Relaxed structures from a DFT study of the aqueous cleavage of the Si-F bond of SiF3-F by H3PO4; 3 further explicit waters

They can include metastable forms and fragments. Learned potentials proposed many of the starting structures.

The reactants' complex (4 F, 9 H, 7 O, 1 P and 1 Si atoms, singlet), relaxed in B3LYP-D4 in a continuum of water:
22
pbc="F F F"
F 2.946 1.102 -1.269
Si 2.856 -0.448 -1.021
F 2.105 -0.831 0.308
F 4.353 -0.922 -0.804
F 2.344 -1.258 -2.269
O 0.043 2.835 -1.773
P -0.287 1.694 -0.897
O 0.306 1.926 0.546
O -1.841 1.485 -0.763
O 0.314 0.333 -1.425
O -1.081 -1.79 -1.132
O -2.43 -0.492 0.866
O -0.232 0.088 2.397
H -1.665 -1.535 -0.38
H 0.133 1.218 1.235
H -2.144 0.752 -0.138
H -0.25 -0.521 -1.312
H -0.537 -2.523 -0.803
H -1.757 -0.361 1.576
H -3.292 -0.576 1.3
H 0.424 -0.626 2.464
H -0.308 0.452 3.294

The products' complex (4 F, 9 H, 7 O, 1 P and 1 Si atoms, singlet), relaxed in B3LYP-D4 in a continuum of water:
22
pbc="F F F"
F -3.782 -0.176 0.942
Si -2.189 0.326 0.747
F -2.682 1.82 0.335
F -1.9 0.054 2.33
F 1.541 -2.487 0.35
O -0.513 0.855 0.523
P 0.838 0.783 1.244
O 0.888 1.824 2.432
O 1.89 1.41 0.273
O 1.194 -0.588 1.746
O -1.926 -0.835 -0.429
O 0.207 -1.495 -1.633
O 1.467 0.72 -2.244
H 1.397 -1.664 0.975
H 0.525 1.506 3.278
H 1.769 1.184 -0.698
H 0.768 -1.947 -0.935
H -2.689 -1.394 -0.646
H -0.666 -1.207 -1.162
H 0.907 1.359 -2.717
H 0.697 -0.655 -1.915
H 2.26 0.606 -2.796

An intermediate (4 F, 9 H, 7 O, 1 P and 1 Si atoms, singlet), relaxed in B3LYP-D4 in a continuum of water:
22
pbc="F F F"
F 0.798 -1.403 2.89
Si 0.278 -1.006 1.359
F 0.653 -2.514 0.764
F -1.329 -1.419 1.639
F -0.021 0.6 1.878
O -1.02 1.831 -0.176
P -0.712 0.621 -1.126
O -2.009 0.187 -1.832
O 0.223 1.087 -2.271
O -0.075 -0.499 -0.328
O -3.402 -1.175 -0.217
O 2.064 -0.47 0.989
O 2.597 1.073 -1.166
H -0.711 1.654 0.749
H -2.655 -0.35 -1.209
H 2.559 -0.115 1.747
H -4.145 -0.684 0.169
H -2.772 -1.32 0.521
H 2.257 0.112 0.199
H 1.187 1.164 -1.966
H 3.304 0.674 -1.701
H 2.93 1.952 -0.914

An intermediate (4 F, 9 H, 7 O, 1 P and 1 Si atoms, singlet), relaxed in B3LYP-D4 in a continuum of water:
22
pbc="F F F"
F -2.241 -1.252 1.377
Si -1.91 0.331 1.232
F -3.045 1.435 1.587
F -2.455 0.296 -0.372
F -1.359 0.37 2.828
O 1.257 1.412 2.513
P 1.088 0.728 1.104
O 1.386 -0.786 1.36
O -0.407 0.831 0.664
O 1.97 1.394 0.113
O 1.122 1.332 -2.326
O -0.539 -0.453 -2.215
O 0.709 -2.334 -0.634
H 0.57 1.152 3.159
H 1.163 -1.415 0.597
H -1.281 -0.156 -1.645
H 0.697 2.178 -2.553
H 1.491 1.419 -1.381
H 0.336 0.53 -2.291
H -0.105 -1.182 -1.704
H 1.451 -2.791 -1.064
H 0.103 -3.04 -0.349

An intermediate (4 F, 9 H, 7 O, 1 P and 1 Si atoms, singlet), relaxed in B3LYP-D4 in a continuum of water:
22
pbc="F F F"
F -1.304 1.45 0.472
Si -1.001 2.173 -1.032
F -0.724 2.874 -2.532
F -1.938 3.431 -0.598
F -1.743 0.899 -1.769
O 1.985 0.615 0.895
P 1.849 -0.926 0.739
O 1.419 -1.362 -0.625
O 0.927 -1.489 1.878
O 3.293 -1.403 1.148
O -1.007 -1.669 -1.15
O 0.634 2.113 -0.695
O -1.627 -1.099 1.287
H 3.418 -2.367 1.202
H 0.027 -1.561 -0.989
H -0.062 -1.384 1.729
H -1.398 -1.594 -0.214
H -1.306 -0.849 -1.605
H 1.427 1.195 0.268
H 1.214 2.458 -1.392
H -1.699 -0.128 1.151
H -2.382 -1.377 1.831
